Relaxed surfaces of Mo3Al2C (P4132)

Miller indices refer to the conventional cell with roughly a = 6.9 Å. A slab's termination, or an adsorbate's site, needn't be the most stable one. Unless it was free, the lattice is the bulk crystal's, which may come from another functional.

A (110) slab with N added as an adsorbate (Al16C8Mo24N), relaxed in r2SCAN with the first 24 atoms held:
49
Lattice="6.8526 0 0 0 9.691 0 0 0 23.5301" pbc="T T F"
Al 3.83 2.314 6.185
Al 4.736 4.954 6.185
Mo 5.229 7.587 6.317
Mo 3.336 9.372 6.317
Al 5.839 0.59 6.581
Al 2.726 6.678 6.581
C 0.857 3.634 7.157
Mo 1.366 1.645 7.519
Mo 0.347 5.623 7.519
Mo 0.857 8.48 7.618
Mo 5.859 3.133 7.903
Mo 2.707 4.135 7.903
C 5.989 7.306 8.135
C 2.577 9.653 8.135
Mo 4.283 8.48 8.682
Mo 3.744 1.597 8.925
Mo 4.822 5.671 8.925
Al 6.33 0.703 9.221
Al 2.235 6.565 9.221
C 4.283 3.634 9.27
Al 1.257 2.391 9.982
Al 0.456 4.877 9.982
Mo 6.554 7.694 10.144
Mo 2.011 9.265 10.144
Mo 5.456 2.848 10.874
Mo 3.115 4.396 10.856
Al 4.681 0.026 11.052
Al 3.902 7.22 11.051
Al 2.918 1.734 11.796
C 0.836 8.527 11.758
Al 5.691 5.537 11.884
Mo 1.443 6.504 12.031
Mo 0.314 0.869 12.103
Mo 0.863 3.628 12.394
C 2.532 4.86 12.833
C 5.951 2.494 12.888
Mo 6.109 8.008 13.103
Mo 2.391 9.032 13.141
Mo 4.24 3.646 13.444
Mo 4.794 0.802 13.517
Mo 3.779 6.522 13.602
C 4.24 8.512 13.852
Al 2.364 1.846 14.394
Mo 6.784 2.771 14.68
Mo 1.977 4.67 14.737
Al 6.029 5.39 14.667
Al 0.37 0.142 14.845
Al 1.208 7.201 14.788
N 4.084 5.054 14.976

A (110) slab with N added as an adsorbate (Al16C8Mo24N), relaxed in r2SCAN with the first 24 atoms held:
49
Lattice="6.8526 0 0 0 9.691 0 0 0 23.5301" pbc="T T F"
Al 3.83 2.314 6.185
Al 4.736 4.954 6.185
Mo 5.229 7.587 6.317
Mo 3.336 9.372 6.317
Al 5.839 0.59 6.581
Al 2.726 6.678 6.581
C 0.857 3.634 7.157
Mo 1.366 1.645 7.519
Mo 0.347 5.623 7.519
Mo 0.857 8.48 7.618
Mo 5.859 3.133 7.903
Mo 2.707 4.135 7.903
C 5.989 7.306 8.135
C 2.577 9.653 8.135
Mo 4.283 8.48 8.682
Mo 3.744 1.597 8.925
Mo 4.822 5.671 8.925
Al 6.33 0.703 9.221
Al 2.235 6.565 9.221
C 4.283 3.634 9.27
Al 1.257 2.391 9.982
Al 0.456 4.877 9.982
Mo 6.554 7.694 10.144
Mo 2.011 9.265 10.144
Mo 5.47 2.884 10.871
Mo 3.105 4.39 10.861
Al 4.684 0.02 11.042
Al 3.897 7.228 11.045
Al 2.908 1.717 11.768
Al 5.689 5.544 11.831
C 0.855 8.466 11.766
Mo 0.282 0.799 12.055
Mo 1.44 6.452 12.073
Mo 0.867 3.637 12.45
C 5.991 2.412 12.847
C 2.611 4.821 12.855
Mo 2.433 8.979 13.108
Mo 6.17 7.966 13.175
Mo 4.295 3.612 13.382
Mo 4.787 0.761 13.526
Mo 3.77 6.484 13.529
C 4.291 8.473 13.834
Al 2.338 1.838 14.319
Al 6.117 5.494 14.495
Mo 1.831 4.657 14.735
Al 0.375 0.103 14.85
Mo 6.666 2.715 14.783
Al 1.378 7.249 14.84
N 0.148 4.276 15.758

A (110) slab with N added as an adsorbate (Al16C8Mo24N), relaxed in r2SCAN with the first 24 atoms held:
49
Lattice="6.8526 0 0 0 9.691 0 0 0 23.5301" pbc="T T F"
Al 3.83 2.314 6.185
Al 4.736 4.954 6.185
Mo 5.229 7.587 6.317
Mo 3.336 9.372 6.317
Al 5.839 0.59 6.581
Al 2.726 6.678 6.581
C 0.857 3.634 7.157
Mo 1.366 1.645 7.519
Mo 0.347 5.623 7.519
Mo 0.857 8.48 7.618
Mo 5.859 3.133 7.903
Mo 2.707 4.135 7.903
C 5.989 7.306 8.135
C 2.577 9.653 8.135
Mo 4.283 8.48 8.682
Mo 3.744 1.597 8.925
Mo 4.822 5.671 8.925
Al 6.33 0.703 9.221
Al 2.235 6.565 9.221
C 4.283 3.634 9.27
Al 1.257 2.391 9.982
Al 0.456 4.877 9.982
Mo 6.554 7.694 10.144
Mo 2.011 9.265 10.144
Mo 5.416 2.827 10.926
Mo 3.127 4.434 10.892
Al 4.638 0.045 11.027
Al 3.901 7.222 11.031
C 0.882 8.408 11.749
Al 5.674 5.537 11.825
Al 2.857 1.761 11.862
Mo 0.247 0.741 11.952
Mo 1.422 6.4 12.129
Mo 0.783 3.608 12.395
C 2.602 4.689 12.893
C 6.083 2.346 12.97
Mo 2.487 9.002 13.038
Mo 6.144 7.986 13.17
Mo 4.775 0.781 13.503
Mo 4.403 3.624 13.483
Mo 3.77 6.473 13.484
C 4.277 8.451 13.864
Al 6.186 5.512 14.443
Al 2.571 1.863 14.601
Al 0.499 0.052 14.732
Mo 1.9 4.7 14.725
Mo 0.077 2.944 14.818
Al 1.35 7.216 14.825
N 1.012 1.542 15.683
